Relaxed structures from a DFT study of Bi on Si's site at the 30° Shockley partial in Si (Fd-3m)

They can include metastable forms and reference structures, such as a clean host or a free molecule. Learned potentials proposed many of the starting structures, and made any amorphous part.

The defect in the dipole's cell (BiSi575, charge -1), relaxed in r2SCAN:
576
Lattice="20.5541 -18.8822 0.9265 19.5229 18.8822 -0.7957 0 0 15.3992" pbc="T T T"
Si 11.99 6.638 -0.264
Si 11.998 9.015 -0.309
Si 27.566 9.825 -0.267
Si 16.499 5.886 -0.151
Si 25.376 6.679 -0.186
Si 25.359 9.026 -0.189
Si 14.236 9.802 -0.197
Si 14.267 12.17 -0.172
Si 21.014 2.743 -0.055
Si 16.551 3.53 -0.086
Si 23.22 3.534 -0.084
Si 23.167 5.886 -0.134
Si 18.723 6.668 -0.127
Si 18.706 9.024 -0.138
Si 20.929 9.807 -0.136
Si 20.94 12.163 -0.104
Si 16.508 12.951 -0.109
Si 23.16 12.95 -0.131
Si 23.199 15.306 -0.062
Si 16.575 15.31 -0.031
Si 18.813 16.106 -0.01
Si 12.384 -0.415 0.146
Si 18.915 -0.399 0.08
Si 14.556 0.384 0.072
Si 21.117 0.389 0.055
Si 25.749 -2.74 0.246
Si 12.427 -2.782 0.27
Si 28.049 -6.714 0.41
Si 10.29 -6.036 0.437
Si 10.288 -3.728 0.44
Bi 30.355 -3.443 0.356
Si 30.326 -6.119 0.547
Si 8.05 -6.726 0.556
Si 5.882 -2.775 0.674
Si 32.878 -2.647 0.896
Si 5.956 -0.394 0.853
Si 3.791 0.408 0.945
Si 39.555 -0.408 1.072
Si 37.365 0.399 1.125
Si 4.067 2.762 1.167
Si 6.336 3.524 1.249
Si 32.869 -0.32 1.303
Si 6.379 5.888 1.326
Si 33.115 3.609 1.433
Si 33.133 5.948 1.478
Si 8.629 6.638 1.526
Si 30.906 2.867 1.644
Si 28.698 6.718 1.602
Si 28.688 9.056 1.628
Si 10.889 9.794 1.609
Si 9.19 -0.626 1.721
Si 10.953 2.69 1.683
Si 13.138 5.87 1.687
Si 26.498 5.906 1.725
Si 15.359 9.027 1.742
Si 24.251 9.803 1.746
Si 24.342 2.749 1.839
Si 13.177 3.509 1.765
Si 26.537 3.556 1.771
Si 19.839 5.882 1.806
Si 15.367 6.665 1.76
Si 22.055 6.667 1.793
Si 22.036 9.019 1.784
Si 17.59 9.808 1.785
Si 17.611 12.167 1.819
Si 24.254 12.151 1.775
Si 19.84 12.953 1.832
Si 28.812 -0.341 1.932
Si 24.471 0.396 1.928
Si 17.678 2.743 1.86
Si 19.893 3.528 1.861
Si 19.897 15.31 1.908
Si 22.12 16.107 1.887
Si 15.6 -0.404 2.045
Si 22.267 -0.399 1.97
Si 11.251 0.364 2.043
Si 17.804 0.39 2.003
Si 17.965 -16.113 2.097
Si 20.192 -15.319 2.081
Si 20.177 -3.536 2.114
Si 15.729 -2.757 2.132
Si 22.392 -2.751 2.117
Si 20.242 -12.962 2.154
Si 15.823 -12.157 2.205
Si 22.472 -12.18 2.172
Si 15.824 -9.808 2.231
Si 22.488 -9.82 2.201
Si 18.041 -9.027 2.196
Si 18.019 -6.675 2.184
Si 24.708 -6.68 2.227
Si 13.574 -5.908 2.246
Si 20.236 -5.891 2.173
Si 13.531 -3.555 2.197
Si 26.863 -3.534 2.221
Si 11.388 -9.065 2.348
Si 24.721 -9.045 2.25
Si 26.94 -5.894 2.31
Si 9.173 -2.886 2.331
Si 30.895 0.605 2.263
Si 29.201 -9.863 2.41
Si 11.377 -6.727 2.373
Si 31.474 -6.721 2.523
Si 6.944 -5.957 2.5
Si 6.965 -3.619 2.549
Si 29.027 -2.63 2.462
Si 33.715 -5.924 2.678
Si 7.26 0.362 2.702
Si 33.826 -3.562 2.813
Si 36.069 -2.778 2.853
Si 2.721 -0.406 2.863
Si 0.531 0.399 2.917
Si 36.303 -0.415 3.051
Si 34.15 0.416 3.156
Si 7.482 2.701 3.157
Si 34.209 2.788 3.317
Si 32.027 6.718 3.422
Si 9.753 3.426 3.542
Si 29.786 3.716 3.534
Si 9.757 5.815 3.484
Si 29.787 6.025 3.537
Si 11.996 6.625 3.594
Si 12.005 8.997 3.557
Si 27.581 9.811 3.581
Si 14.319 2.73 3.731
Si 27.637 2.794 3.702
Si 16.493 5.881 3.7
Si 23.177 5.886 3.714
Si 18.718 6.666 3.724
Si 25.387 6.681 3.661
Si 18.706 9.022 3.712
Si 25.365 9.029 3.659
Si 14.237 9.802 3.66
Si 20.929 9.809 3.713
Si 14.262 12.171 3.692
Si 20.947 12.165 3.745
Si 23.168 12.954 3.716
Si 27.683 0.433 3.831
Si 21.022 2.743 3.793
Si 16.542 3.524 3.766
Si 23.229 3.532 3.764
Si 16.504 12.949 3.751
Si 16.586 15.307 3.849
Si 23.221 15.31 3.784
Si 18.955 -0.397 3.918
Si 25.52 -0.396 3.898
Si 21.158 0.391 3.894
Si 18.814 16.107 3.857
Si 21.278 -16.115 3.999
Si 16.893 -15.304 4.047
Si 23.521 -15.322 4.025
Si 19.057 -2.751 4.029
Si 14.443 0.382 3.953
Si 16.923 -12.95 4.113
Si 23.579 -12.963 4.1
Si 19.142 -12.169 4.089
Si 19.149 -9.813 4.118
Si 21.372 -9.033 4.123
Si 21.353 -6.677 4.108
Si 16.906 -5.894 4.109
Si 23.578 -5.898 4.138
Si 16.851 -3.543 4.056
Si 23.509 -3.542 4.07
Si 12.419 -2.777 4.127
Si 25.724 -2.746 4.111
Si 12.231 -0.432 4.052
Si 25.822 -12.191 4.168
Si 12.51 -9.833 4.244
Si 25.847 -9.823 4.189
Si 14.715 -9.029 4.166
Si 14.696 -6.681 4.159
Si 28.089 -9.046 4.306
Si 28.095 -6.668 4.26
Si 10.246 -5.915 4.294
Si 10.229 -3.555 4.303
Si 30.359 -3.462 4.315
Si 8.047 -6.726 4.407
Si 30.333 -5.852 4.371
Si 5.923 -2.793 4.517
Si 6.136 -0.431 4.641
Si 32.644 -2.726 4.677
Si 3.928 0.391 4.749
Si 30.933 0.608 4.715
Si 32.99 -0.393 5.032
Si 39.502 -0.406 4.965
Si 37.311 0.4 5.032
Si 4.087 2.755 5.006
Si 6.351 3.517 5.082
Si 6.39 5.885 5.166
Si 33.129 3.62 5.258
Si 33.138 5.956 5.326
Si 30.928 2.864 5.364
Si 8.636 6.642 5.369
Si 10.879 9.832 5.441
Si 10.926 2.674 5.55
Si 13.131 5.854 5.545
Si 28.694 6.723 5.499
Si 28.687 9.059 5.501
Si 13.163 3.49 5.624
Si 26.529 3.564 5.627
Si 26.492 5.912 5.585
Si 15.362 6.655 5.613
Si 22.056 6.667 5.638
Si 15.359 9.019 5.593
Si 22.036 9.019 5.632
Si 17.591 9.802 5.636
Si 24.249 9.804 5.593
Si 24.25 12.15 5.628
Si 28.974 -0.357 5.67
Si 17.681 2.744 5.706
Si 24.336 2.749 5.697
Si 19.895 3.53 5.706
Si 19.841 5.883 5.652
Si 17.615 12.161 5.668
Si 19.845 12.951 5.68
Si 22.136 16.108 5.732
Si 15.633 -0.406 5.849
Si 22.244 -0.399 5.848
Si 17.826 0.392 5.823
Si 24.44 0.395 5.82
Si 19.911 15.308 5.758
Si 20.187 -15.317 5.94
Si 17.959 -16.112 5.959
Si 20.24 -12.959 6.007
Si 22.47 -12.174 6.025
Si 18.04 -9.026 6.048
Si 18.016 -6.674 6.038
Si 20.232 -5.892 6.026
Si 13.536 -3.559 6.044
Si 20.17 -3.538 5.968
Si 15.731 -2.758 5.972
Si 22.381 -2.752 5.974
Si 11.096 0.344 5.994
Si 15.827 -12.153 6.052
Si 15.825 -9.805 6.082
Si 22.491 -9.814 6.052
Si 24.725 -9.035 6.101
Si 24.717 -6.672 6.076
Si 13.578 -5.91 6.088
Si 26.915 -3.514 6.054
Si 29.151 -2.686 6.139
Si 11.388 -9.067 6.173
Si 11.381 -6.731 6.173
Si 26.951 -5.88 6.152
Si 29.205 -9.858 6.256
Si 31.446 -6.667 6.334
Si 9.149 -2.874 6.309
Si 6.938 -5.96 6.355
Si 6.949 -3.623 6.428
Si 33.69 -5.899 6.529
Si 33.737 -3.529 6.621
Si 36.003 -2.766 6.688
Si 2.784 -0.405 6.662
Si 0.592 0.4 6.729
Si 7.096 0.392 6.656
Si 36.157 -0.4 6.939
Si 9.147 -0.622 6.966
Si 33.95 0.423 7.048
Si 7.453 2.722 7.027
Si 34.159 2.786 7.166
Si 9.749 5.825 7.336
Si 32.027 6.72 7.271
Si 9.738 3.438 7.397
Si 29.843 3.548 7.368
Si 29.828 5.909 7.379
Si 11.988 6.642 7.437
Si 11.995 9.022 7.391
Si 27.566 9.826 7.431
Si 27.65 2.775 7.537
Si 16.5 5.884 7.55
Si 25.372 6.688 7.51
Si 25.357 9.032 7.508
Si 14.233 9.809 7.503
Si 14.258 12.177 7.528
Si 27.84 0.429 7.61
Si 14.335 2.724 7.577
Si 21.011 2.744 7.643
Si 16.551 3.529 7.614
Si 23.217 3.535 7.613
Si 23.166 5.887 7.564
Si 18.724 6.666 7.574
Si 18.709 9.021 7.562
Si 20.931 9.806 7.564
Si 20.943 12.162 7.597
Si 16.501 12.952 7.59
Si 23.161 12.95 7.569
Si 23.207 15.305 7.639
Si 25.63 -0.394 7.716
Si 16.563 15.312 7.669
Si 18.807 16.107 7.69
Si 21.294 -16.114 7.844
Si 12.384 -0.416 7.846
Si 18.911 -0.399 7.778
Si 14.557 0.381 7.772
Si 21.113 0.391 7.751
Si 16.863 -15.315 7.901
Si 23.534 -15.323 7.866
Si 23.586 -12.964 7.944
Si 19.134 -12.173 7.94
Si 16.836 -3.541 7.907
Si 23.528 -3.535 7.909
Si 19.039 -2.752 7.878
Si 25.754 -2.745 7.941
Si 16.91 -12.958 7.965
Si 25.829 -12.195 8.012
Si 19.148 -9.816 7.968
Si 25.849 -9.826 8.036
Si 14.707 -9.033 8.017
Si 21.373 -9.033 7.973
Si 14.684 -6.684 8.012
Si 21.357 -6.676 7.956
Si 16.895 -5.894 7.961
Si 23.583 -5.893 7.984
Si 12.427 -2.782 7.97
Si 12.493 -9.816 8.095
Si 28.091 -6.664 8.106
Si 10.29 -6.035 8.136
Si 10.289 -3.727 8.139
Si 30.329 -3.446 8.135
Si 28.089 -9.043 8.153
Si 30.324 -5.839 8.219
Si 8.051 -6.726 8.255
Si 5.888 -2.775 8.375
Si 32.598 -2.717 8.542
Si 5.958 -0.394 8.553
Si 3.794 0.41 8.645
Si 39.553 -0.407 8.772
Si 37.361 0.398 8.826
Si 4.07 2.764 8.867
Si 6.338 3.528 8.948
Si 32.819 -0.373 8.983
Si 6.381 5.892 9.024
Si 33.112 3.611 9.131
Si 33.133 5.95 9.177
Si 8.631 6.644 9.223
Si 30.901 2.881 9.339
Si 28.696 6.721 9.3
Si 28.687 9.058 9.327
Si 10.878 9.834 9.288
Si 9.191 -0.627 9.421
Si 10.954 2.689 9.382
Si 13.14 5.866 9.381
Si 26.493 5.917 9.418
Si 15.358 9.029 9.439
Si 24.251 9.805 9.446
Si 24.338 2.751 9.535
Si 13.179 3.506 9.463
Si 26.528 3.571 9.455
Si 19.84 5.882 9.506
Si 15.367 6.666 9.459
Si 22.056 6.667 9.492
Si 22.037 9.019 9.484
Si 17.59 9.808 9.483
Si 17.608 12.167 9.515
Si 24.255 12.152 9.475
Si 19.838 12.953 9.53
Si 28.818 -0.365 9.618
Si 24.464 0.397 9.619
Si 17.678 2.742 9.56
Si 19.893 3.528 9.561
Si 19.901 15.31 9.601
Si 22.123 16.107 9.584
Si 15.6 -0.405 9.745
Si 22.261 -0.396 9.665
Si 11.252 0.364 9.742
Si 17.803 0.389 9.703
Si 17.965 -16.115 9.797
Si 20.191 -15.319 9.781
Si 20.166 -3.538 9.806
Si 15.728 -2.757 9.833
Si 22.374 -2.748 9.802
Si 20.242 -12.962 9.854
Si 15.822 -12.156 9.905
Si 22.472 -12.179 9.871
Si 15.823 -9.808 9.93
Si 22.489 -9.82 9.9
Si 18.039 -9.027 9.895
Si 24.721 -9.042 9.948
Si 18.017 -6.676 9.883
Si 24.709 -6.679 9.925
Si 13.574 -5.907 9.946
Si 20.233 -5.891 9.871
Si 13.531 -3.555 9.897
Si 26.893 -3.528 9.902
Si 30.883 0.62 9.944
Si 11.387 -9.062 10.048
Si 26.938 -5.889 9.999
Si 9.176 -2.886 10.032
Si 29.115 -2.696 9.97
Si 29.203 -9.856 10.105
Si 11.377 -6.725 10.073
Si 31.448 -6.663 10.177
Si 6.945 -5.957 10.2
Si 6.968 -3.619 10.25
Si 33.696 -5.904 10.372
Si 7.261 0.362 10.402
Si 33.742 -3.539 10.454
Si 36.014 -2.773 10.527
Si 2.721 -0.406 10.562
Si 0.531 0.4 10.615
Si 36.286 -0.417 10.744
Si 34.119 0.385 10.835
Si 7.482 2.702 10.856
Si 34.196 2.767 11.007
Si 32.025 6.722 11.12
Si 9.753 3.427 11.24
Si 29.783 3.724 11.229
Si 9.756 5.817 11.18
Si 29.785 6.031 11.236
Si 12.002 9.003 11.229
Si 11.995 6.629 11.279
Si 27.581 9.81 11.282
Si 14.319 2.729 11.43
Si 27.626 2.814 11.377
Si 16.493 5.881 11.399
Si 23.177 5.886 11.413
Si 18.719 6.666 11.423
Si 25.386 6.682 11.36
Si 18.706 9.023 11.41
Si 25.366 9.03 11.359
Si 14.232 9.81 11.354
Si 20.929 9.808 11.412
Si 14.252 12.182 11.383
Si 20.947 12.165 11.443
Si 16.498 12.952 11.444
Si 23.168 12.953 11.416
Si 27.654 0.462 11.478
Si 21.022 2.744 11.492
Si 16.543 3.524 11.465
Si 23.229 3.533 11.462
Si 16.574 15.311 11.512
Si 23.221 15.309 11.482
Si 18.807 16.107 11.538
Si 18.955 -0.397 11.618
Si 25.504 -0.392 11.589
Si 21.157 0.392 11.592
Si 21.279 -16.115 11.698
Si 16.881 -15.313 11.744
Si 23.521 -15.322 11.724
Si 23.489 -3.543 11.746
Si 19.058 -2.751 11.728
Si 14.444 0.381 11.653
Si 16.917 -12.957 11.811
Si 23.578 -12.963 11.799
Si 19.137 -12.173 11.787
Si 19.146 -9.817 11.816
Si 21.369 -9.036 11.821
Si 21.35 -6.68 11.806
Si 16.907 -5.894 11.81
Si 23.574 -5.9 11.833
Si 16.851 -3.542 11.757
Si 12.42 -2.777 11.828
Si 25.696 -2.747 11.764
Si 12.232 -0.432 11.752
Si 25.822 -12.191 11.866
Si 12.509 -9.83 11.943
Si 25.845 -9.823 11.887
Si 14.715 -9.029 11.865
Si 14.696 -6.68 11.859
Si 30.341 -3.455 11.928
Si 28.086 -9.046 12.002
Si 28.088 -6.667 11.95
Si 10.247 -5.915 11.995
Si 10.23 -3.554 12.005
Si 8.048 -6.726 12.108
Si 30.324 -5.846 12.065
Si 5.923 -2.793 12.217
Si 6.136 -0.432 12.34
Si 32.623 -2.728 12.379
Si 3.928 0.39 12.448
Si 30.925 0.622 12.394
Si 32.971 -0.396 12.733
Si 39.497 -0.407 12.658
Si 37.305 0.399 12.723
Si 4.086 2.753 12.705
Si 6.35 3.515 12.781
Si 33.127 3.62 12.949
Si 6.388 5.882 12.865
Si 33.138 5.956 13.021
Si 30.925 2.87 13.061
Si 8.634 6.638 13.066
Si 10.886 9.804 13.125
Si 10.925 2.675 13.248
Si 13.129 5.86 13.237
Si 28.694 6.722 13.201
Si 28.688 9.059 13.203
Si 28.923 -0.268 13.319
Si 13.162 3.494 13.32
Si 26.529 3.562 13.322
Si 26.492 5.911 13.283
Si 15.361 6.657 13.309
Si 22.057 6.666 13.338
Si 15.357 9.02 13.287
Si 22.035 9.018 13.332
Si 17.589 9.804 13.333
Si 24.25 9.801 13.295
Si 24.25 12.148 13.328
Si 17.683 2.744 13.406
Si 24.336 2.751 13.396
Si 19.897 3.529 13.407
Si 19.841 5.883 13.352
Si 17.614 12.163 13.362
Si 19.843 12.952 13.377
Si 19.903 15.309 13.447
Si 22.129 16.108 13.427
Si 15.634 -0.405 13.55
Si 22.242 -0.399 13.547
Si 17.828 0.391 13.524
Si 24.436 0.398 13.518
Si 20.185 -15.318 13.637
Si 28.955 -2.58 13.555
Si 17.956 -16.114 13.654
Si 20.237 -12.961 13.706
Si 15.827 -12.154 13.75
Si 22.467 -12.176 13.724
Si 22.486 -9.817 13.75
Si 18.041 -9.026 13.747
Si 18.017 -6.674 13.737
Si 20.233 -5.891 13.725
Si 13.538 -3.559 13.745
Si 20.174 -3.537 13.666
Si 26.818 -3.525 13.713
Si 15.735 -2.758 13.674
Si 22.386 -2.751 13.668
Si 11.095 0.345 13.692
Si 15.825 -9.806 13.781
Si 24.72 -9.04 13.799
Si 24.71 -6.676 13.774
Si 13.579 -5.91 13.788
Si 26.943 -5.888 13.843
Si 11.388 -9.067 13.873
Si 11.382 -6.731 13.874
Si 29.202 -9.863 13.951
Si 31.461 -6.707 14.003
Si 9.148 -2.874 14.01
Si 6.938 -5.96 14.055
Si 6.948 -3.623 14.128
Si 33.693 -5.901 14.235
Si 33.786 -3.528 14.295
Si 36.036 -2.764 14.371
Si 2.781 -0.405 14.359
Si 0.588 0.397 14.424
Si 7.095 0.392 14.355
Si 36.161 -0.397 14.634
Si 9.146 -0.622 14.666
Si 33.956 0.438 14.734
Si 7.452 2.721 14.726
Si 34.161 2.797 14.859
Si 9.749 5.825 15.036
Si 32.028 6.717 14.97
Si 9.737 3.438 15.097
Si 29.845 3.542 15.071
Si 29.829 5.904 15.08
Si 27.647 2.779 15.238
Si 27.828 0.435 15.312
Si 14.333 2.73 15.276
Si 25.622 -0.39 15.416
Si 21.289 -16.118 15.542
Si 16.866 -15.313 15.598
Si 23.529 -15.33 15.565
Si 23.578 -12.973 15.643
Si 19.135 -12.172 15.639
Si 16.843 -3.54 15.609
Si 23.526 -3.535 15.612
Si 19.049 -2.752 15.581
Si 16.912 -12.956 15.663
Si 25.82 -12.212 15.712
Si 19.149 -9.816 15.667
Si 25.832 -9.848 15.734
Si 14.709 -9.034 15.716
Si 21.373 -9.032 15.673
Si 14.686 -6.684 15.712
Si 21.358 -6.675 15.656
Si 16.897 -5.894 15.661
Si 23.585 -5.893 15.686
Si 12.494 -9.818 15.794
Si 28.069 -9.08 15.852
